Relaxed structures from a DFT study of AlH adsorbed on Cu(111)

They can include metastable forms and reference structures, such as a clean host or a free molecule. Learned potentials proposed many of the starting structures, and made any amorphous part.

A slab (AlCu64H), relaxed in rev-vdW-DF2 with the first 32 atoms held:
66
Lattice="10.2041 0 0 -5.102 8.837 0 0 0 22.5" pbc="T T F"
Cu 1.276 0.736 6
Cu 3.826 0.736 6
Cu 6.378 0.736 6
Cu 8.929 0.736 6
Cu 0 2.946 6
Cu 2.551 2.946 6
Cu 5.102 2.946 6
Cu 7.653 2.946 6
Cu -1.276 5.155 6
Cu 1.275 5.155 6
Cu 3.826 5.155 6
Cu 6.378 5.155 6
Cu -2.551 7.364 6
Cu 0 7.364 6
Cu 2.551 7.364 6
Cu 5.102 7.364 6
Cu 0 0 8.083
Cu 2.551 0 8.083
Cu 5.102 0 8.083
Cu 7.653 0 8.083
Cu -1.276 2.209 8.083
Cu 1.275 2.209 8.083
Cu 3.826 2.209 8.083
Cu 6.378 2.209 8.083
Cu -2.551 4.418 8.083
Cu 0 4.418 8.083
Cu 2.551 4.418 8.083
Cu 5.102 4.418 8.083
Cu -3.827 6.628 8.083
Cu -1.276 6.628 8.083
Cu 1.276 6.628 8.083
Cu 3.826 6.628 8.083
Cu 3.79 3.701 10.149
Cu 2.52 5.909 10.134
Cu 5.069 5.91 10.132
Cu -3.861 8.123 10.149
Cu 1.246 8.117 10.148
Cu 3.796 8.118 10.134
Cu -0.035 1.491 10.163
Cu 2.516 1.493 10.151
Cu 5.069 1.492 10.156
Cu 7.623 1.488 10.162
Cu -1.308 3.7 10.158
Cu 1.242 3.703 10.163
Cu 6.342 3.706 10.165
Cu -2.589 5.91 10.165
Cu -0.028 5.909 10.162
Cu -1.309 8.12 10.156
Cu 8.89 0.749 12.245
Cu 1.241 0.765 12.226
Cu 3.786 0.76 12.221
Cu 6.335 0.76 12.22
Cu -0.041 2.969 12.227
Cu 2.509 2.961 12.225
Cu 5.062 2.963 12.221
Cu 7.616 2.969 12.22
Cu 3.786 5.149 12.206
Cu -1.314 5.176 12.22
Cu 1.245 5.182 12.245
Cu -2.586 7.39 12.221
Cu -0.042 7.389 12.22
Cu 2.493 7.398 12.213
Cu 5.087 7.403 12.204
Cu 6.326 5.185 12.252
Al 3.808 6.642 14.11
H 3.804 6.646 15.7

A slab (AlCu64H), relaxed in rev-vdW-DF2 with the first 32 atoms held:
66
Lattice="10.2041 0 0 -5.102 8.837 0 0 0 22.5" pbc="T T F"
Cu 1.276 0.736 6
Cu 3.826 0.736 6
Cu 6.378 0.736 6
Cu 8.929 0.736 6
Cu 0 2.946 6
Cu 2.551 2.946 6
Cu 5.102 2.946 6
Cu 7.653 2.946 6
Cu -1.276 5.155 6
Cu 1.275 5.155 6
Cu 3.826 5.155 6
Cu 6.378 5.155 6
Cu -2.551 7.364 6
Cu 0 7.364 6
Cu 2.551 7.364 6
Cu 5.102 7.364 6
Cu 0 0 8.083
Cu 2.551 0 8.083
Cu 5.102 0 8.083
Cu 7.653 0 8.083
Cu -1.276 2.209 8.083
Cu 1.275 2.209 8.083
Cu 3.826 2.209 8.083
Cu 6.378 2.209 8.083
Cu -2.551 4.418 8.083
Cu 0 4.418 8.083
Cu 2.551 4.418 8.083
Cu 5.102 4.418 8.083
Cu -3.827 6.628 8.083
Cu -1.276 6.628 8.083
Cu 1.276 6.628 8.083
Cu 3.826 6.628 8.083
Cu 5.071 1.487 10.15
Cu -1.303 8.12 10.15
Cu 1.245 8.118 10.109
Cu -0.036 1.492 10.161
Cu 2.524 1.488 10.163
Cu 7.622 1.49 10.152
Cu -1.307 3.7 10.155
Cu 1.241 3.704 10.161
Cu 3.793 3.7 10.158
Cu 6.347 3.699 10.158
Cu -2.581 5.909 10.158
Cu -0.03 5.909 10.152
Cu 2.514 5.911 10.152
Cu 5.068 5.911 10.157
Cu -3.859 8.121 10.158
Cu 3.791 8.123 10.152
Cu 1.237 0.76 12.22
Cu 6.342 0.786 12.207
Cu 8.883 0.756 12.245
Cu -0.039 2.968 12.226
Cu 2.512 2.967 12.22
Cu 5.063 2.971 12.22
Cu 7.618 2.974 12.226
Cu -1.317 5.171 12.226
Cu 1.236 5.185 12.245
Cu 3.791 5.174 12.221
Cu 6.34 5.176 12.223
Cu -2.593 7.385 12.22
Cu -0.062 7.37 12.207
Cu 2.533 7.375 12.211
Cu 5.068 7.386 12.221
Cu 3.8 0.752 12.251
Al 1.224 8.129 14.111
H 1.229 8.127 15.701
